Relaxed surfaces of Ca3SnTe4 (Cmmm)

Miller indices refer to the conventional cell with roughly a = 9.0 Å, b = 12.7 Å, c = 4.5 Å. A slab's termination, or an adsorbate's site, needn't be the most stable one. Unless it was free, the lattice is the bulk crystal's, which may come from another functional.

A (201) slab (12 Ca, 4 Sn and 16 Te atoms), relaxed in r2SCAN+rVV10:
32
Lattice="8.9998 0 0 -0.0044 8.9998 0 0 0 24.574" pbc="T T F"
Te 2.241 2.242 7.457
Te 6.717 2.251 7.464
Te 2.248 6.719 7.464
Te 6.702 6.705 7.45
Sn 0.015 0.015 7.652
Ca 4.471 4.473 7.652
Ca 8.989 4.479 7.653
Ca 4.474 8.991 7.653
Sn 6.675 6.678 10.524
Te 0.003 0.003 10.648
Ca 2.246 2.248 10.617
Ca 6.729 2.248 10.633
Ca 2.245 6.73 10.633
Te 4.48 4.483 10.738
Te 8.991 4.484 10.749
Te 4.48 8.993 10.749
Te 6.756 2.249 13.825
Te 2.246 6.757 13.825
Te 6.756 6.759 13.836
Te 2.238 2.239 13.926
Ca 8.991 4.512 13.942
Ca 4.508 8.994 13.942
Ca 8.99 8.994 13.957
Sn 4.561 4.563 14.05
Sn 2.226 2.227 16.922
Ca 6.762 2.25 16.921
Ca 2.247 6.763 16.921
Ca 6.765 6.768 16.922
Te 0 0 17.117
Te 4.534 4.536 17.124
Te 8.988 4.523 17.11
Te 4.519 8.99 17.11

A (010) slab (6 Ca, 2 Sn and 8 Te atoms), relaxed in r2SCAN+rVV10 with the first 8 atoms held:
16
Lattice="4.4906 0 0 0 9.014 0 0 0 24.5705" pbc="T T F"
Sn 0 0 10.695
Te 2.245 2.261 10.695
Ca 0 4.507 10.695
Te 2.245 6.753 10.695
Te 0 0 13.88
Ca 2.245 2.254 13.878
Te 0 4.507 13.875
Ca 2.245 6.761 13.878
Te 0 0 7.453
Te 0 4.507 7.463
Ca 2.245 2.26 7.621
Ca 2.245 6.754 7.621
Ca 0 0 16.949
Sn 0 4.507 16.913
Te 2.245 2.23 17.026
Te 2.245 6.784 17.026
